Relaxed structures from a DFT study of the reaction Si-N + CH3OH → Si-OCH3 + H-N of one molecule with one Si-N bond in hydrogenated amorphous silicon carbonitride (SiCN:H) with 39% H (modelled as Si36N22C28H54)

They can include metastable forms, forms that only their symmetry keeps from distorting, and reference structures, such as a clean host or a free molecule. Many lattices were held, and may come from another functional. Learned potentials proposed many of the starting structures, and made any amorphous part.

A cell of the film after the reaction (29 C, 58 H, 22 N, 1 O and 36 Si atoms), relaxed in r2SCAN+rVV10:
146
Lattice="11.2505 -0.0813 -0.3651 -0.0861 11.3931 0.3412 -0.3669 0.3356 11.7494" pbc="T T T"
Si 6.961 0.448 -0.065
H 9.014 2.824 0.078
C 9.305 3.881 0.145
Si 10.947 8.008 0.139
Si 4.158 6.269 0.22
H 3.524 0.759 0.255
H 5.937 1.469 0.297
H 10.695 5.705 0.34
Si 2.495 8.542 0.365
Si 5.383 9.017 0.37
H 9.255 9.603 0.442
N 9.45 8.644 0.702
N 2.658 6.89 0.815
N 0.996 9.129 0.936
O 1.349 4.376 1.017
Si 8.101 7.565 0.964
H 1.398 2.335 1.062
H 2.997 3.112 1.161
H 9.308 4.142 1.206
N -0.051 6.52 1.2
N 3.841 9.337 1.164
H 6.125 5.2 1.383
C 1.948 3.183 1.484
Si 1.526 5.904 1.602
C 5.228 5.736 1.712
C 6.564 8.412 1.665
H 8.76 11.208 1.726
C 7.683 11.372 1.866
H 7.69 0.849 2.192
H 4.604 4.997 2.24
H 9.46 6.099 2.2
N 8.618 6.645 2.36
H 10.937 7.41 2.407
H 1.906 3.118 2.577
Si 0.817 9.6 2.563
H 0.004 10.844 2.623
Si 7.01 9.875 2.792
Si 5.691 7.152 2.868
Si 3.845 9.316 2.935
H 9.237 9.448 2.88
H 10.895 4.759 3.023
H 2.352 0.981 3.189
N 2.03 5.754 3.229
N 0.058 8.271 3.303
H 5.134 11.411 3.315
H 4.149 3.05 3.352
N 2.289 9.849 3.425
C 5.309 10.347 3.541
H 9.56 1.144 3.608
H 9.312 4.264 3.635
N 4.141 7.693 3.567
H 1.715 4.897 3.691
C 8.533 9.327 3.723
C 10.383 4.313 3.878
Si 8.494 7.46 3.936
H 10.734 3.284 3.98
C 1.977 0.926 4.215
H 0.974 1.369 4.198
N 6.813 7.092 4.215
H 5.296 2.15 4.37
C 4.423 2.817 4.388
Si 2.936 6.694 4.375
C 9.246 0.752 4.581
H 6.007 5.016 4.558
H 5.33 10.264 4.638
H 8.191 1.017 4.732
Si 1.749 10.542 4.947
Si 0.172 8.137 4.967
Si 9.441 10.294 5.023
H 6.396 7.096 5.14
C 9.916 7.061 5.215
Si 2.992 2.03 5.262
Si 4.922 4.372 5.304
H 9.824 1.271 5.356
N 1.801 7.582 5.375
C 0.015 9.988 5.431
N 1.866 3.304 5.516
Si 10.477 5.284 5.47
N 3.561 5.488 5.508
H 0.957 2.936 5.791
H 8.305 4.465 6.215
Si 2.278 4.678 6.446
C 2.403 10.06 6.626
H 6.392 3.036 6.657
C 9.312 4.501 6.652
N 0.736 5.347 6.709
H 7.857 9.403 6.674
C 8.944 9.592 6.696
H 5.024 10.744 6.73
N 3.556 1.413 6.822
H 9.627 3.467 6.864
Si 9.825 7.925 6.912
C 5.579 3.723 6.954
H 6.907 6.02 6.974
Si 2.07 8.168 6.983
Si 0.611 10.115 7.214
Si 3.72 11.057 7.393
H 0.685 6.014 7.483
H 4.234 7.585 7.603
H 8.941 0.676 7.677
Si 4.225 2.746 7.804
C 0.387 8.324 7.824
H 6.474 8.51 7.926
Si 6.406 5.051 7.997
C 3.036 4.208 8.074
N 8.98 7.097 8.21
C 3.298 7.505 8.179
Si 9.311 10.656 8.183
Si 9.255 5.353 8.306
H 6.423 11.281 8.492
H 2.179 3.881 8.686
C -0.067 10.754 8.834
H 0.345 0.301 8.949
N 6.092 8.691 8.854
H 6.01 1.816 9.028
H 10.538 5.103 9.033
Si 3.659 5.754 8.979
N 3.788 10.511 9.045
H 8.009 3.473 9.115
C 7.815 4.556 9.13
N 5.392 5.948 9.06
C 4.949 1.917 9.289
Si 6.616 10.229 9.52
Si 3.475 8.811 9.55
Si 0.436 9.017 9.555
C 8.425 9.873 9.624
Si 8.841 8.005 9.724
Si 4.289 0.283 9.934
Si 5.961 7.346 9.945
H 4.915 2.619 10.132
N 10.516 8.176 10.204
N 1.96 8.974 10.385
H 2.43 1.739 10.524
H 8.942 10.355 10.46
C 3.263 5.311 10.748
H 7.579 1.444 10.776
H 3.827 4.37 10.83
H 2.209 5.071 10.915
Si 7.647 5.134 10.893
C 7.615 7.052 10.918
C 4.559 8.004 10.939
C 2.839 0.831 10.991
C 5.674 10.787 11.092
H 1.945 11.496 11.412
H 9.962 4.278 11.508
H 6.352 4.664 11.454

A cell of the film with the gas or its products, at a minimum along the reaction's path (29 C, 58 H, 22 N, 1 O and 36 Si atoms), relaxed in r2SCAN+rVV10:
146
Lattice="11.5693 0.2679 -0.4327 0.2692 11.4984 0.0281 -0.4302 0.0328 11.6362" pbc="T T T"
C 7.934 11.149 0.012
Si 8.879 1.062 0.214
H 8.326 3.475 0.175
C 5.434 6.968 0.224
N 5.02 3.057 0.292
H 10.423 6.286 0.278
H 0.468 3.533 0.463
H 0.569 5.416 0.512
H 11.474 8.54 0.639
H 3.625 9.813 0.602
C 0.246 2.491 0.678
O 9.811 6.926 0.674
Si 3.477 3.749 0.848
C 8.073 2.674 0.89
H 11.081 2.785 1.048
Si 3.737 6.862 0.98
H 6.203 6.949 1.004
C 0.794 8.916 1.032
H 4.844 10.891 0.98
C 5.111 0.326 1.14
Si 1.827 1.581 1.092
Si 0.413 10.742 1.097
H 8.218 5.765 1.376
C 10.232 0.369 1.454
Si 6.331 3.148 1.46
C 9.109 6.286 1.742
Si 7.041 11.096 1.713
N 1.847 11.495 1.747
H 10.774 1.263 1.794
H 8.643 2.929 1.803
H 6.464 4.58 1.843
C 3.421 5.268 1.864
C 2.965 2.478 2.174
H 4.136 8.983 2.206
H 9.746 5.57 2.279
H 8.8 7.067 2.445
C 3.535 8.085 2.395
Si 4.371 1.313 2.508
H 4.338 5.117 2.461
Si 1.721 8.506 2.611
H 0.061 6.697 2.761
N 6.34 9.847 2.751
N 7.851 0.432 2.863
N 5.779 2.278 2.881
H 6.933 9.059 3.016
Si 9.747 11.328 3.126
H 9.695 9.84 3.196
Si 2.179 5.537 3.336
C 0.982 6.954 3.292
Si 2.178 11.385 3.426
H 5.699 6.804 3.566
N 1.526 9.83 3.726
C 3.712 0.138 3.814
Si 2.147 2.71 3.812
N 1.2 4.163 3.816
Si 6.936 1.49 3.898
Si 4.364 7.369 3.942
N 1.1 1.315 4.042
Si 5.404 10.429 4.148
H 7.354 3.667 4.199
H 0.714 7.087 4.349
N 7.788 2.816 4.555
H 10.834 5.774 4.602
N 3.406 5.961 4.554
N 10.329 0.279 4.667
H 1.256 9.539 4.653
N 10.561 3.137 4.819
H 5.513 4.456 4.884
C 5.973 0.428 5.07
C 4.812 8.848 5.075
Si -0.134 1.364 5.237
Si 0.046 4.265 5.158
H 9.608 8.687 5.163
C 3.289 2.821 5.347
Si 4.225 1.111 5.372
Si 4.128 4.579 5.408
H 8.638 5.641 5.441
Si 9.018 3.18 5.693
H 3.933 9.141 5.668
H 5.577 8.51 5.792
H 8.405 9.812 5.817
H 6.576 0.267 5.972
C 9.395 9.371 5.991
H 1.592 10.19 6.14
Si 10.719 10.679 6.135
H 0.856 8.566 6.221
C 8.722 4.929 6.27
N 1.004 4.256 6.603
N 0.798 1.492 6.706
H 1.564 5.102 6.731
C 0.855 9.57 6.671
Si 1.969 2.821 6.782
H 7.779 4.96 6.832
N 3.874 0.332 6.86
H 9.52 5.278 6.936
H 9.347 8.778 6.911
H 4.568 10.903 6.918
N 8.596 2.157 7.088
N 4.135 4.983 7.088
H 7.639 2.509 7.241
H 4.256 5.955 7.353
C 10.693 11.549 7.824
H 5.562 2.94 7.878
H 7.242 11.058 7.87
H 2.949 8.692 8.217
Si 0.393 0.885 8.259
Si 8.872 0.973 8.327
Si 4.385 3.769 8.294
Si 1.729 9.55 8.32
Si 3.359 0.821 8.41
C 2.88 2.658 8.394
H 0.718 6.12 8.636
N 7.815 11.385 8.644
H 11.26 5.048 8.743
C 2.113 11.31 8.803
H 9.335 8.665 9.096
H 5.639 1.153 9.236
H 10.88 6.732 9.203
N 0.249 2.215 9.436
Si 10.967 10.398 9.351
C 0.12 5.744 9.471
H 4.718 4.439 9.566
N 0.682 8.931 9.588
C 4.731 0.743 9.685
H 6.72 9.328 9.767
C 9.469 9.416 9.89
H 5.229 11.183 9.913
Si 1.847 2.736 9.961
H 8.581 2.71 9.993
Si 7.841 10.279 10.025
C 9.059 1.722 10.085
Si 10.86 1.879 10.349
H 3.64 9.506 10.547
Si 1.97 11.31 10.634
H 9.707 8.848 10.796
N 2.068 4.118 11.023
Si 1.126 5.576 11.014
C 0.11 11.336 10.999
H 6.411 0.237 11.145
C 2.373 1.423 11.168
H 5.183 6.161 11.179
Si 1.427 8.569 11.153
C 2.821 9.772 11.225
Si 4.209 1.439 11.345
H 5.128 7.929 11.294
N 2.067 6.977 11.355

A cell of the film with the gas or its products, at a minimum along the reaction's path (29 C, 58 H, 22 N, 1 O and 36 Si atoms), relaxed in r2SCAN+rVV10:
146
Lattice="11.5693 0.2679 -0.4327 0.2692 11.4984 0.0281 -0.4302 0.0328 11.6362" pbc="T T T"
C 7.932 11.145 -0.016
Si 8.877 1.054 0.191
H 8.334 3.467 0.161
C 5.436 6.967 0.215
N 5.023 3.05 0.269
H 0.465 3.523 0.445
H 0.547 5.419 0.463
H 11.472 8.521 0.596
H 3.623 9.802 0.582
C 0.248 2.479 0.658
H 8.228 6.181 0.684
H 9.965 6.559 0.676
Si 3.476 3.737 0.825
C 8.077 2.664 0.871
H 11.083 2.772 1.028
Si 3.734 6.85 0.957
H 6.19 7.046 1.004
C 0.789 8.901 1.008
H 4.844 10.883 0.952
C 5.114 0.316 1.113
Si 1.828 1.568 1.069
Si 0.41 10.733 1.074
C 9.052 6.566 1.286
C 10.231 0.357 1.432
Si 6.334 3.14 1.438
O 8.684 7.89 1.682
Si 7.04 11.068 1.684
N 1.845 11.479 1.724
H 10.777 1.25 1.769
H 8.644 2.915 1.786
H 6.483 4.573 1.817
C 3.422 5.256 1.841
H 9.193 5.901 2.15
C 2.967 2.463 2.151
H 9.386 8.271 2.232
H 4.124 8.972 2.189
H 4.341 5.108 2.437
C 3.526 8.071 2.375
Si 4.373 1.298 2.483
Si 1.716 8.489 2.59
H 0.066 6.635 2.728
N 6.335 9.83 2.722
N 7.85 0.409 2.84
N 5.78 2.266 2.856
H 6.859 8.966 2.871
Si 9.748 11.328 3.108
H 9.727 9.837 3.201
Si 2.182 5.518 3.312
C 0.974 6.933 3.263
Si 2.179 11.369 3.403
H 5.691 6.788 3.538
N 1.516 9.814 3.702
C 3.713 0.12 3.79
Si 2.148 2.694 3.788
N 1.201 4.147 3.789
Si 6.934 1.472 3.871
Si 4.36 7.353 3.921
N 1.1 1.299 4.019
Si 5.41 10.404 4.118
H 7.359 3.647 4.166
H 0.695 7.059 4.319
N 7.79 2.796 4.527
N 3.401 5.947 4.534
N 10.328 0.271 4.647
H 10.831 5.759 4.568
H 1.256 9.523 4.632
N 10.561 3.124 4.796
H 5.511 4.443 4.858
C 5.973 0.408 5.042
Si 0.045 4.251 5.128
C 4.81 8.83 5.052
Si -0.132 1.353 5.216
H 9.615 8.655 5.167
Si 4.226 1.092 5.347
C 3.29 2.805 5.323
Si 4.127 4.564 5.385
H 8.604 5.615 5.376
H 3.932 9.129 5.644
Si 9.016 3.168 5.666
H 5.576 8.491 5.768
H 8.405 9.803 5.76
H 6.578 0.246 5.942
C 9.388 9.364 5.97
H 1.589 10.173 6.117
Si 10.716 10.669 6.114
C 8.704 4.923 6.22
H 0.851 8.55 6.207
N 1.002 4.242 6.573
N 0.798 1.48 6.684
H 1.555 5.09 6.711
C 0.851 9.556 6.651
N 3.876 0.318 6.838
Si 1.97 2.808 6.757
H 7.763 4.952 6.784
H 9.497 5.301 6.874
H 9.315 8.795 6.903
H 4.573 10.89 6.899
N 8.595 2.148 7.065
N 4.135 4.97 7.063
H 7.636 2.494 7.213
H 4.249 5.944 7.326
H 7.247 11.046 7.844
C 10.693 11.539 7.803
H 5.564 2.934 7.864
Si 0.394 0.874 8.238
H 2.944 8.674 8.196
Si 8.872 0.965 8.305
Si 4.383 3.76 8.273
Si 1.728 9.539 8.298
Si 3.359 0.811 8.386
C 2.879 2.648 8.37
H 0.799 6.122 8.603
N 7.818 11.372 8.619
H 11.321 5.044 8.654
C 2.114 11.298 8.782
H 10.92 6.72 9.112
H 9.338 8.645 9.082
H 5.639 1.145 9.21
Si 10.967 10.389 9.329
N 0.251 2.202 9.416
C 0.167 5.736 9.408
H 4.71 4.436 9.544
N 0.681 8.921 9.566
C 4.732 0.735 9.661
H 6.717 9.317 9.742
Si 1.848 2.727 9.94
C 9.465 9.404 9.87
H 5.23 11.176 9.891
H 8.584 2.703 9.972
Si 7.835 10.271 10.004
C 9.059 1.714 10.063
Si 10.86 1.87 10.329
H 3.639 9.496 10.528
Si 1.971 11.3 10.612
H 9.713 8.851 10.782
N 2.067 4.106 11.002
Si 1.118 5.564 10.987
C 0.108 11.324 10.977
H 6.414 0.244 11.12
C 2.375 1.412 11.146
Si 1.43 8.553 11.126
H 5.226 6.118 11.239
H 5.099 7.887 11.216
C 2.819 9.761 11.205
Si 4.213 1.432 11.323
N 2.068 6.965 11.33

A cell of the film with the gas or its products, at a minimum along the reaction's path (29 C, 58 H, 22 N, 1 O and 36 Si atoms), relaxed in r2SCAN+rVV10:
146
Lattice="11.5693 0.2679 -0.4327 0.2692 11.4984 0.0281 -0.4302 0.0328 11.6362" pbc="T T T"
C 10.817 6.488 -0.243
H 5.663 6.209 -0.052
H 5.408 7.973 -0.072
N 2.251 6.748 0.047
C 7.708 11.205 0.097
Si 8.688 1.09 0.305
H 8.148 3.505 0.324
H 10.041 7.013 0.344
N 4.858 2.956 0.386
H 0.41 3.541 0.436
H 11.468 5.988 0.508
C 5.318 7.065 0.532
H 1.553 6.217 0.589
H 3.222 9.5 0.624
C 0.103 2.535 0.73
Si 11.751 11.014 0.759
Si 3.342 3.7 0.946
C 7.905 2.682 1.016
H 11.076 8.666 1.028
H 10.944 2.918 1.101
H 4.557 10.794 1.104
C 4.856 0.223 1.236
Si 1.631 1.544 1.164
C 0.459 8.902 1.243
Si 3.622 6.845 1.257
H 5.99 7.177 1.39
C 10.03 0.414 1.545
Si 6.152 3.09 1.559
Si 6.817 11.06 1.803
N 1.627 11.473 1.841
H 10.574 1.314 1.865
H 8.464 2.919 1.938
H 6.244 4.53 1.941
C 3.307 5.202 2.038
C 2.769 2.44 2.249
H 3.903 8.973 2.39
Si 4.164 1.256 2.592
H 11.422 6.893 2.595
C 3.301 8.077 2.594
H 4.19 4.981 2.663
Si 1.474 8.5 2.76
N 6.15 9.792 2.859
N 7.631 0.385 2.954
N 5.582 2.202 2.958
H 6.818 9.09 3.189
Si 9.546 11.345 3.204
H 9.547 9.853 3.256
Si 2.018 5.498 3.505
C 0.812 6.92 3.465
Si 1.961 11.364 3.517
H 5.478 6.787 3.721
Si 1.944 2.672 3.891
N 1.018 4.136 3.935
N 1.306 9.826 3.864
C 3.771 11.588 3.929
Si 6.733 1.443 3.997
N 0.884 1.299 4.123
Si 4.153 7.343 4.138
H 7.174 3.623 4.223
Si 5.203 10.39 4.247
H 0.622 7.057 4.54
N 7.592 2.783 4.622
H 5.264 4.333 4.595
N 10.08 0.32 4.749
N 3.225 5.911 4.743
H 10.694 5.786 4.751
H 1.185 9.533 4.821
Si 11.221 1.637 4.891
N 10.368 3.157 4.928
Si 11.446 4.529 4.86
C 5.764 0.389 5.173
C 4.614 8.834 5.229
H 9.268 8.753 5.279
C 3.096 2.756 5.415
Si 4.031 4.447 5.409
H 8.437 5.665 5.417
Si 4.006 1.037 5.464
Si 8.804 3.209 5.762
H 3.729 9.139 5.806
H 8.093 9.918 5.919
H 5.379 8.524 5.959
H 6.357 0.215 6.077
C 9.071 9.456 6.096
H 1.269 10.265 6.229
Si 10.43 10.728 6.221
C 8.478 4.975 6.267
H 0.54 8.622 6.251
N 0.856 4.23 6.728
C 0.545 9.609 6.733
N 0.597 1.477 6.785
H 7.505 5.012 6.773
N 3.595 0.212 6.916
Si 1.797 2.775 6.865
H 1.381 5.091 6.892
H 4.183 10.743 6.925
H 9.234 5.344 6.97
H 9.014 8.883 7.028
N 4.415 4.669 7.068
N 8.372 2.253 7.192
H 7.416 2.608 7.335
H 4.863 5.53 7.36
H 5.327 2.305 7.605
C 10.431 11.616 7.9
H 6.921 11.259 7.964
Si 4.433 3.349 8.19
H 2.609 8.669 8.224
Si 0.173 0.885 8.343
Si 8.64 1.06 8.418
C 2.745 2.565 8.445
H 3.328 6.382 8.369
Si 1.407 9.534 8.378
Si 3.121 0.696 8.483
N 7.558 11.498 8.718
C 1.852 11.263 8.891
H 5.413 0.96 9.337
H 9.095 8.647 9.315
H 5.083 3.79 9.444
H 0.908 5.681 9.369
C 3.534 6.35 9.439
Si 10.67 10.436 9.402
N 0.089 2.218 9.518
H 4.466 5.812 9.611
N 0.316 8.944 9.582
C 4.48 0.605 9.778
H 3.673 7.379 9.774
H 6.422 9.436 9.81
Si 1.717 2.653 10.027
C 9.162 9.505 9.998
H 4.929 11.043 10.048
H 8.396 2.777 10.113
Si 7.554 10.374 10.076
C 8.864 1.782 10.182
Si 2.047 5.637 10.301
Si 10.675 1.9 10.428
O 11.052 7.357 10.504
H 3.102 9.196 10.56
Si 1.699 11.176 10.726
C 11.422 11.598 10.654
H 9.893 5.714 10.831
N 2.061 4.07 11.034
H 9.42 9.073 10.969
C 2.16 1.32 11.248
Si 0.74 8.302 11.223
H 6.189 0.336 11.277
C 2.324 9.505 11.277
Si 3.99 1.336 11.435

A cell of the film after the reaction (29 C, 58 H, 22 N, 1 O and 36 Si atoms), relaxed in r2SCAN+rVV10:
146
Lattice="11.5693 0.2679 -0.4327 0.2692 11.4984 0.0281 -0.4302 0.0328 11.6362" pbc="T T T"
C 10.628 6.66 -0.297
Si 4.481 1.265 -0.16
N 2.077 6.686 0.144
C 7.768 11.23 0.108
C 5.126 6.899 0.153
Si 8.755 1.105 0.333
H 9.874 7.247 0.257
N 4.926 2.916 0.415
H 8.216 3.519 0.368
H 0.463 3.54 0.511
H 11.205 6.098 0.469
H 3.313 9.443 0.586
C 0.17 2.524 0.782
H 1.386 6.346 0.831
H 5.98 6.864 0.841
Si 3.414 3.662 0.977
C 7.975 2.691 1.053
H 11.118 8.686 1.092
Si 1.699 1.525 1.206
H 11.006 2.885 1.151
Si 3.585 6.777 1.177
Si 0.235 10.753 1.221
H 4.615 10.763 1.16
C 4.919 0.191 1.274
C 0.497 8.918 1.286
C 10.093 0.422 1.573
Si 6.217 3.077 1.586
Si 6.89 11.043 1.816
H 10.637 1.319 1.902
N 1.685 11.453 1.881
H 8.528 2.923 1.98
H 6.287 4.521 1.955
C 3.369 5.169 2.037
C 2.848 2.408 2.287
H 4.001 8.918 2.315
C 3.39 8.032 2.531
Si 4.241 1.234 2.627
H 4.28 5.008 2.637
H 11.521 6.867 2.568
Si 1.567 8.487 2.757
N 6.233 9.766 2.865
N 7.7 0.367 2.968
N 5.655 2.188 2.988
H 6.894 9.056 3.192
Si 9.614 11.344 3.228
H 9.634 9.852 3.284
C 0.908 6.893 3.446
Si 2.109 5.467 3.508
Si 2.05 11.34 3.55
H 5.573 6.757 3.651
Si 2.034 2.648 3.927
N 1.456 9.777 3.909
Si 6.81 1.421 4.016
N 1.107 4.114 3.953
C 3.856 11.569 3.965
Si 4.252 7.312 4.082
N 0.971 1.275 4.164
H 7.209 3.59 4.28
Si 5.288 10.364 4.259
H 0.697 7.035 4.517
N 7.677 2.756 4.635
H 5.38 4.323 4.696
H 10.786 5.784 4.75
N 3.326 5.893 4.727
N 10.135 0.335 4.773
Si 11.295 1.638 4.916
N 10.444 3.16 4.936
H 1.563 9.439 4.856
C 5.85 0.36 5.191
C 4.717 8.785 5.203
Si -0.041 4.254 5.3
H 8.484 5.658 5.295
H 9.306 8.784 5.302
Si 4.109 4.447 5.449
Si 4.099 1.022 5.495
C 3.188 2.744 5.452
Si 8.88 3.23 5.764
H 3.857 9.066 5.83
H 5.508 8.449 5.892
H 8.135 9.923 5.999
H 6.458 0.179 6.084
C 9.123 9.471 6.136
C 8.516 5.013 6.181
H 0.569 8.664 6.245
H 1.275 10.312 6.207
Si 10.477 10.749 6.247
N 0.939 4.235 6.735
H 7.53 5.064 6.661
C 0.593 9.642 6.744
N 0.668 1.494 6.814
H 1.473 5.098 6.845
Si 1.879 2.779 6.896
H 9.25 5.432 6.879
N 3.721 0.221 6.968
H 4.361 10.769 7.003
N 4.407 4.736 7.117
H 9.103 8.881 7.059
N 8.489 2.367 7.264
H 4.68 5.67 7.405
H 7.611 2.846 7.504
C 10.484 11.654 7.915
H 5.508 2.536 7.958
H 6.897 11.443 8.006
H 2.706 8.768 8.216
Si 4.44 3.505 8.341
H 2.685 5.469 8.339
Si 0.232 0.908 8.37
Si 8.707 1.115 8.44
Si 1.47 9.581 8.378
Si 3.198 0.711 8.516
C 2.814 2.571 8.489
H 1.612 6.853 8.519
N 7.612 11.563 8.715
C 1.913 11.293 8.912
C 2.339 6.223 9.042
H 3.197 6.842 9.319
H 9.132 8.691 9.342
H 5.468 0.964 9.389
Si 10.719 10.47 9.407
N 0.158 2.22 9.56
H 4.847 4.167 9.601
N 0.368 8.979 9.578
C 4.539 0.588 9.819
H 6.468 9.49 9.793
C 9.198 9.57 9.997
Si 1.79 2.605 10.075
H 0.103 5.128 10.106
Si 7.593 10.433 10.063
H 4.987 11.022 10.072
C 8.936 1.807 10.217
H 8.481 2.809 10.16
Si 10.745 1.907 10.468
Si 1.48 5.469 10.479
O 10.964 7.482 10.486
H 3.082 9.121 10.51
H 9.663 5.937 10.747
Si 1.753 11.152 10.745
H 9.435 9.174 10.988
N 2.112 3.998 11.105
H 4.793 6.082 11.103
C -0.088 11.333 11.114
H 4.765 7.863 11.22
Si 0.732 8.326 11.241
H 6.251 0.381 11.317
C 2.225 1.272 11.292
C 2.357 9.453 11.269

A cell of the film with the gas or its products, at a minimum along the reaction's path (29 C, 58 H, 22 N, 1 O and 36 Si atoms), relaxed in r2SCAN+rVV10:
146
Lattice="11.5693 0.2679 -0.4327 0.2692 11.4984 0.0281 -0.4302 0.0328 11.6362" pbc="T T T"
Si 4.557 1.384 -0.164
H 5.625 6.135 -0.171
H 5.596 7.906 0.043
C 7.854 11.137 0.154
H 8.245 3.463 0.337
Si 8.796 1.051 0.356
N 4.938 3.031 0.435
C 5.399 6.945 0.531
H 0.39 3.516 0.598
H 0.494 5.46 0.588
H 11.392 8.498 0.731
H 3.538 9.794 0.735
C 0.167 2.472 0.808
C 7.992 2.653 1.04
Si 3.39 3.719 0.982
H 4.76 10.859 1.095
Si 1.741 1.551 1.213
H 11.002 2.763 1.179
Si 3.653 6.837 1.163
C 0.709 8.877 1.151
Si 0.322 10.715 1.223
C 5.022 0.295 1.264
H 6.086 6.862 1.38
C 10.145 0.342 1.589
Si 6.246 3.118 1.607
Si 6.948 11.069 1.849
H 10.698 1.229 1.93
N 1.76 11.46 1.866
H 8.555 2.902 1.958
H 6.391 4.546 2.002
C 3.315 5.233 2.011
C 2.872 2.442 2.3
H 4.011 8.957 2.376
H 11.514 6.889 2.453
Si 4.275 1.275 2.635
H 4.228 5.079 2.614
C 3.414 8.056 2.563
Si 1.602 8.467 2.754
N 6.242 9.81 2.877
N 7.756 0.395 3.002
N 5.684 2.233 3.014
H 6.849 9.036 3.153
H 9.611 9.81 3.324
Si 9.653 11.3 3.259
C 0.858 6.91 3.418
Si 2.066 5.495 3.478
Si 2.071 11.349 3.55
H 5.569 6.757 3.732
N 1.392 9.802 3.849
Si 2.039 2.666 3.931
N 1.091 4.118 3.94
Si 6.836 1.449 4.038
C 3.876 11.588 3.961
Si 4.241 7.329 4.113
N 0.985 1.275 4.159
H 7.243 3.625 4.338
Si 5.3 10.388 4.275
H 0.578 7.041 4.473
N 7.684 2.777 4.694
H 10.737 5.739 4.739
N 3.278 5.919 4.71
N 10.221 0.255 4.8
H 1.042 9.542 4.758
Si 11.332 1.602 4.933
H 5.38 4.376 4.868
N 10.457 3.107 4.956
C 5.866 0.384 5.201
C 4.71 8.816 5.22
Si -0.054 4.229 5.288
H 9.455 8.683 5.314
C 3.181 2.763 5.449
Si 4.113 1.06 5.493
Si 4.045 4.512 5.499
H 8.51 5.606 5.528
Si 8.913 3.158 5.825
H 3.844 9.118 5.828
H 5.487 8.481 5.925
H 8.271 9.833 5.956
H 6.455 0.219 6.11
C 9.251 9.376 6.137
H 1.462 10.146 6.251
Si 10.597 10.664 6.271
C 8.591 4.913 6.373
H 0.721 8.531 6.365
N 0.92 4.218 6.723
N 0.701 1.463 6.828
C 0.721 9.543 6.796
Si 1.886 2.783 6.897
H 7.636 4.939 6.914
H 1.457 5.076 6.858
N 3.75 0.274 6.976
H 9.368 5.292 7.045
H 4.413 10.831 7.025
H 9.189 8.79 7.059
N 8.497 2.141 7.226
N 4.19 4.875 7.165
H 7.529 2.469 7.362
H 3.846 5.751 7.554
H 5.418 2.707 7.717
H 5.42 7.171 7.922
H 7.158 11.04 8.014
C 10.597 11.536 7.96
Si 4.387 3.614 8.319
H 2.833 8.708 8.278
Si 0.3 0.87 8.387
Si 1.619 9.538 8.43
Si 3.26 0.779 8.53
Si 8.783 0.966 8.467
C 2.802 2.616 8.506
H 11.331 5.058 8.743
H 0.824 6.145 8.742
N 7.73 11.373 8.786
C 5.055 7.453 8.915
H 4.875 8.537 8.924
C 2.009 11.287 8.931
O 3.864 6.717 9.143
H 10.911 6.731 9.204
H 9.243 8.65 9.226
H 5.545 1.128 9.351
C 0.163 5.749 9.52
Si 10.883 10.383 9.48
N 0.171 2.198 9.566
H 4.917 4.113 9.603
H 5.835 7.218 9.646
N 0.596 8.91 9.719
C 4.641 0.715 9.806
H 6.65 9.328 9.93
H 3.415 6.969 9.975
C 9.384 9.398 10.022
H 5.152 11.159 10.039
Si 1.78 2.717 10.079
H 8.498 2.699 10.136
C 8.975 1.71 10.225
Si 7.763 10.279 10.169
Si 10.778 1.867 10.479
H 3.566 9.501 10.679
Si 1.882 11.293 10.758
H 9.646 8.831 10.921
N 2.002 4.096 11.147
Si 1.073 5.562 11.12
C 0.021 11.316 11.13
H 6.329 0.219 11.283
C 2.291 1.401 11.291
Si 1.356 8.55 11.274
C 2.74 9.758 11.354
N 2.054 6.965 11.456
